Relaxed structures from a DFT study of these cases:
- the reaction Al* + HCOOH(g) → Al(HCOO)* + H* (on O) at a top Al atom (originally bonded to 3 O) on bare amorphous Al2O3
- a top Al atom (originally bonded to 3 O) carrying 1 HCOO (the surface has 1 H on its O atoms) on bare amorphous Al2O3

They can include metastable forms and reference structures, such as a clean host or a free molecule. Learned potentials proposed many of the starting structures, and made any amorphous part.

A slab (Al36CH8O59), relaxed in r2SCAN+rVV10 with the first 52 atoms held:
104
Lattice="10.3634 0 0 -0.0736 10.699 0 0 0 30" pbc="T T F"
H 0.559 4.656 6
H 9.607 0.713 6.199
H 5.632 10.403 6.731
O 0.467 5.129 6.829
O 9.748 10.666 6.761
H 9.216 6.821 7.071
O 5.081 10.394 7.52
H 5.85 3.325 7.611
H 1.074 0.032 7.696
O 8.667 6.339 7.703
O 9.895 2.857 7.856
O 7.309 9.059 7.923
O 7.394 1.112 8.008
O 5.21 2.731 8.013
O 2.407 3.369 8.13
Al 9.449 4.684 8.081
Al 1.776 5.05 8.104
O 2.843 6.349 8.106
Al 8.641 10.293 8.097
O 1.708 0.529 8.281
Al 1.059 2.227 8.485
Al 5.694 1.061 8.626
O 7.882 4.029 8.639
O 9.609 8.793 8.656
Al 8.473 2.212 8.85
Al 5.698 9.097 8.78
Al 8.071 7.672 8.858
O 3.776 9.044 9.201
Al 3.864 3.176 9.336
O 0.419 4.942 9.326
O 9.387 0.712 9.424
Al 3.141 7.388 9.432
O 4.031 1.361 9.509
O 6.329 7.542 9.528
Al 2.936 10.63 9.5
O 5.972 10.427 9.972
Al 6.879 4.149 10.114
O 0.801 2.328 10.245
O 5.134 4.168 10.174
Al 10.305 8.272 10.16
O 1.593 7.613 10.329
O 9.011 7.104 10.36
O 7.605 2.534 10.503
O 2.728 4.054 10.619
Al 0.226 0.58 10.739
O 4.096 6.629 10.674
Al 0.954 4.024 10.781
O 1.936 10.629 10.955
O 7.274 5.504 11.122
Al 5.875 6.843 11.183
O 9.971 9.604 11.252
Al 4.009 4.947 11.604
Al 5.898 10.121 11.662
Al 8.984 6.065 11.775
Al 8.084 1.843 11.997
O 10.134 4.587 12.018
Al 1.818 7.172 12.031
O 6.285 8.399 12.132
O 9.764 1.439 12.151
O 0.07 7.276 12.421
O 7.243 0.382 12.497
O 4.41 10.573 12.488
O 2.431 5.616 12.61
O 4.573 3.509 12.694
O 5.199 5.979 12.665
Al 2.522 10.385 12.712
O 2.484 8.53 12.904
O 2.339 1.6 13.128
Al 10.21 8.95 13.089
Al 0.612 1.462 13.44
O 7.576 2.834 13.417
O 8.527 5.844 13.517
O 0.753 10.437 13.5
Al 3.487 2.669 13.817
Al 5.907 3.269 13.828
Al 6.881 8.343 13.79
O 8.526 9.045 13.826
Al 9.873 4.618 13.871
Al 7.761 10.622 14.15
O 10.321 2.875 14.245
Al 4.817 0.072 14.253
Al 2.351 5.389 14.367
Al 5.038 6.104 14.372
O 4.986 1.826 14.5
O 6.214 9.842 14.578
O 3.25 10.078 14.723
O 0.717 8.277 14.83
Al 2.522 8.473 14.784
Al 8.684 2.627 14.904
O 2.974 3.904 14.868
O 6.019 4.67 14.907
O 0.669 5.55 14.856
O 3.432 6.748 14.866
O 6.44 7.084 14.878
Al 7.607 5.636 15.032
O 8.502 0.99 15.273
O 8.644 4.254 15.447
Al 0.095 6.96 15.728
O 8.723 6.776 16.125
H 8.269 7.566 16.431
O 2.652 8.408 16.742
O 0.933 7.073 17.323
C 1.964 7.793 17.566
H 2.247 7.853 18.624

A slab (Al36CH8O59), relaxed in r2SCAN+rVV10 with the first 52 atoms held:
104
Lattice="10.3634 0 0 -0.0736 10.699 0 0 0 30" pbc="T T F"
H 0.559 4.656 6
H 9.607 0.713 6.199
H 5.632 10.403 6.731
O 0.467 5.129 6.829
O 9.748 10.666 6.761
H 9.216 6.821 7.071
O 5.081 10.394 7.52
H 5.85 3.325 7.611
H 1.074 0.032 7.696
O 8.667 6.339 7.703
O 9.895 2.857 7.856
O 7.309 9.059 7.923
O 7.394 1.112 8.008
O 5.21 2.731 8.013
O 2.407 3.369 8.13
Al 9.449 4.684 8.081
Al 1.776 5.05 8.104
O 2.843 6.349 8.106
Al 8.641 10.293 8.097
O 1.708 0.529 8.281
Al 1.059 2.227 8.485
Al 5.694 1.061 8.626
O 7.882 4.029 8.639
O 9.609 8.793 8.656
Al 8.473 2.212 8.85
Al 5.698 9.097 8.78
Al 8.071 7.672 8.858
O 3.776 9.044 9.201
Al 3.864 3.176 9.336
O 0.419 4.942 9.326
O 9.387 0.712 9.424
Al 3.141 7.388 9.432
O 4.031 1.361 9.509
O 6.329 7.542 9.528
Al 2.936 10.63 9.5
O 5.972 10.427 9.972
Al 6.879 4.149 10.114
O 0.801 2.328 10.245
O 5.134 4.168 10.174
Al 10.305 8.272 10.16
O 1.593 7.613 10.329
O 9.011 7.104 10.36
O 7.605 2.534 10.503
O 2.728 4.054 10.619
Al 0.226 0.58 10.739
O 4.096 6.629 10.674
Al 0.954 4.024 10.781
O 1.936 10.629 10.955
O 7.274 5.504 11.122
Al 5.875 6.843 11.183
O 9.971 9.604 11.252
Al 4.009 4.947 11.604
Al 5.898 10.12 11.663
Al 8.984 6.065 11.775
Al 8.084 1.843 11.996
O 10.134 4.587 12.019
Al 1.819 7.172 12.032
O 6.285 8.399 12.132
O 9.764 1.439 12.151
O 0.07 7.277 12.421
O 7.243 0.382 12.497
O 4.41 10.572 12.488
O 2.431 5.615 12.61
O 4.573 3.509 12.694
O 5.199 5.979 12.664
Al 2.522 10.385 12.711
O 2.485 8.53 12.904
O 2.339 1.6 13.128
Al 10.21 8.95 13.089
Al 0.612 1.462 13.44
O 7.576 2.834 13.417
O 8.527 5.845 13.517
O 0.753 10.436 13.499
Al 3.487 2.669 13.818
Al 5.907 3.269 13.828
Al 6.882 8.343 13.791
O 8.526 9.045 13.825
Al 9.872 4.619 13.871
Al 7.762 10.621 14.15
O 10.322 2.875 14.245
Al 4.818 0.072 14.254
Al 2.351 5.388 14.367
Al 5.038 6.104 14.372
O 4.986 1.826 14.5
O 6.215 9.842 14.579
O 3.251 10.077 14.725
O 0.718 8.277 14.83
Al 2.523 8.473 14.784
Al 8.685 2.627 14.904
O 2.973 3.903 14.868
O 6.02 4.67 14.906
O 0.669 5.551 14.855
O 3.432 6.747 14.866
O 6.439 7.084 14.878
Al 7.607 5.637 15.031
O 8.503 0.99 15.272
O 8.645 4.255 15.445
Al 0.095 6.961 15.728
O 8.723 6.776 16.124
H 8.27 7.565 16.436
O 2.653 8.406 16.743
O 0.933 7.073 17.324
C 1.964 7.791 17.568
H 2.247 7.85 18.625

A slab (Al36CH8O59), relaxed in r2SCAN+rVV10 with the first 52 atoms held:
104
Lattice="10.3634 0 0 -0.0736 10.699 0 0 0 30" pbc="T T F"
H 0.559 4.656 6
H 9.607 0.713 6.199
H 5.632 10.403 6.731
O 0.467 5.129 6.829
O 9.748 10.666 6.761
H 9.216 6.821 7.071
O 5.081 10.394 7.52
H 5.85 3.325 7.611
H 1.074 0.032 7.696
O 8.667 6.339 7.703
O 9.895 2.857 7.856
O 7.309 9.059 7.923
O 7.394 1.112 8.008
O 5.21 2.731 8.013
O 2.407 3.369 8.13
Al 9.449 4.684 8.081
Al 1.776 5.05 8.104
O 2.843 6.349 8.106
Al 8.641 10.293 8.097
O 1.708 0.529 8.281
Al 1.059 2.227 8.485
Al 5.694 1.061 8.626
O 7.882 4.029 8.639
O 9.609 8.793 8.656
Al 8.473 2.212 8.85
Al 5.698 9.097 8.78
Al 8.071 7.672 8.858
O 3.776 9.044 9.201
Al 3.864 3.176 9.336
O 0.419 4.942 9.326
O 9.387 0.712 9.424
Al 3.141 7.388 9.432
O 4.031 1.361 9.509
O 6.329 7.542 9.528
Al 2.936 10.63 9.5
O 5.972 10.427 9.972
Al 6.879 4.149 10.114
O 0.801 2.328 10.245
O 5.134 4.168 10.174
Al 10.305 8.272 10.16
O 1.593 7.613 10.329
O 9.011 7.104 10.36
O 7.605 2.534 10.503
O 2.728 4.054 10.619
Al 0.226 0.58 10.739
O 4.096 6.629 10.674
Al 0.954 4.024 10.781
O 1.936 10.629 10.955
O 7.274 5.504 11.122
Al 5.875 6.843 11.183
O 9.971 9.604 11.252
Al 4.009 4.947 11.604
Al 5.874 10.131 11.662
Al 8.936 6.053 11.772
O 10.139 4.626 11.911
Al 8.072 1.861 12.002
Al 1.8 7.158 12.037
O 9.754 1.474 12.163
O 6.249 8.41 12.151
O 7.248 0.386 12.456
O 0.034 7.208 12.459
O 4.393 10.603 12.495
O 2.405 5.602 12.648
O 5.201 5.957 12.647
O 4.526 3.503 12.706
Al 2.48 10.41 12.737
O 2.413 8.536 12.912
Al 10.243 8.902 13.143
O 2.23 1.631 13.22
O 7.517 2.829 13.455
O 0.73 10.425 13.509
Al 0.479 1.441 13.566
O 8.564 5.572 13.586
Al 10.144 4.752 13.677
Al 3.437 2.675 13.847
Al 6.869 8.396 13.815
O 8.53 9.012 13.768
Al 5.85 3.301 13.862
Al 7.855 10.616 14.06
O 10.283 3.062 14.227
Al 4.821 0.095 14.26
Al 2.422 5.43 14.434
Al 5.082 6.131 14.356
O 4.95 1.845 14.525
O 6.277 9.937 14.582
O 3.252 10.078 14.706
Al 8.675 2.674 14.827
O 6.469 7.102 14.834
Al 2.493 8.484 14.811
O 3.009 3.926 14.919
O 6.032 4.703 14.911
O 0.739 5.576 14.891
O 3.487 6.793 14.858
O 0.688 8.253 14.851
O 8.905 0.987 14.952
Al 7.644 5.69 15.148
Al 0.011 6.957 15.8
O 8.264 3.96 15.941
O 8.777 6.527 16.168
H 8.881 4.24 16.628
O 2.654 8.441 16.734
O 0.982 7.065 17.343
C 1.994 7.798 17.57
H 2.31 7.858 18.619

A slab (Al36CH8O59), relaxed in r2SCAN+rVV10 with the first 52 atoms held:
104
Lattice="10.3634 0 0 -0.0736 10.699 0 0 0 30" pbc="T T F"
H 0.559 4.656 6
H 9.607 0.713 6.199
H 5.632 10.403 6.731
O 0.467 5.129 6.829
O 9.748 10.666 6.761
H 9.216 6.821 7.071
O 5.081 10.394 7.52
H 5.85 3.325 7.611
H 1.074 0.032 7.696
O 8.667 6.339 7.703
O 9.895 2.857 7.856
O 7.309 9.059 7.923
O 7.394 1.112 8.008
O 5.21 2.731 8.013
O 2.407 3.369 8.13
Al 9.449 4.684 8.081
Al 1.776 5.05 8.104
O 2.843 6.349 8.106
Al 8.641 10.293 8.097
O 1.708 0.529 8.281
Al 1.059 2.227 8.485
Al 5.694 1.061 8.626
O 7.882 4.029 8.639
O 9.609 8.793 8.656
Al 8.473 2.212 8.85
Al 5.698 9.097 8.78
Al 8.071 7.672 8.858
O 3.776 9.044 9.201
Al 3.864 3.176 9.336
O 0.419 4.942 9.326
O 9.387 0.712 9.424
Al 3.141 7.388 9.432
O 4.031 1.361 9.509
O 6.329 7.542 9.528
Al 2.936 10.63 9.5
O 5.972 10.427 9.972
Al 6.879 4.149 10.114
O 0.801 2.328 10.245
O 5.134 4.168 10.174
Al 10.305 8.272 10.16
O 1.593 7.613 10.329
O 9.011 7.104 10.36
O 7.605 2.534 10.503
O 2.728 4.054 10.619
Al 0.226 0.58 10.739
O 4.096 6.629 10.674
Al 0.954 4.024 10.781
O 1.936 10.629 10.955
O 7.274 5.504 11.122
Al 5.875 6.843 11.183
O 9.971 9.604 11.252
Al 4.009 4.947 11.604
Al 5.888 10.113 11.678
Al 8.96 6.044 11.778
Al 8.097 1.83 11.996
O 10.146 4.612 12.007
Al 1.831 7.174 12.046
O 6.288 8.393 12.144
O 9.779 1.379 12.174
O 7.252 0.369 12.479
O 0.101 7.332 12.477
O 4.399 10.544 12.542
O 2.452 5.628 12.626
O 4.578 3.474 12.686
O 5.204 5.954 12.651
Al 2.525 10.364 12.685
O 2.546 8.522 12.904
Al 10.108 9.007 12.947
O 2.343 1.504 13.208
O 7.585 2.806 13.412
Al 0.597 1.382 13.514
O 8.543 5.85 13.511
O 0.77 10.328 13.538
Al 3.499 2.633 13.821
Al 5.919 3.253 13.835
Al 6.899 8.338 13.816
O 8.54 9.046 13.785
Al 9.903 4.641 13.89
Al 7.787 10.62 14.14
O -0.004 2.879 14.203
Al 4.842 0.039 14.324
Al 2.382 5.387 14.396
Al 5.093 6.062 14.37
O 5 1.802 14.508
O 6.266 9.849 14.59
Al 2.656 8.382 14.724
O 0.706 5.553 14.848
Al 8.725 2.63 14.879
O 3.001 3.885 14.85
O 6.072 4.649 14.902
O 3.51 6.723 14.899
O 6.452 7.067 14.859
O 3.4 9.928 14.931
Al 7.67 5.675 15.069
O 8.648 0.972 15.191
O 8.682 4.243 15.424
O 1.083 8.155 15.36
Al 0.193 6.845 15.964
O 8.764 6.786 16.102
H 8.634 6.746 17.1
O 0.675 6.42 17.633
C 10.251 6.305 18.656
O 9.039 6.5 18.655
H 0.401 6.009 19.582
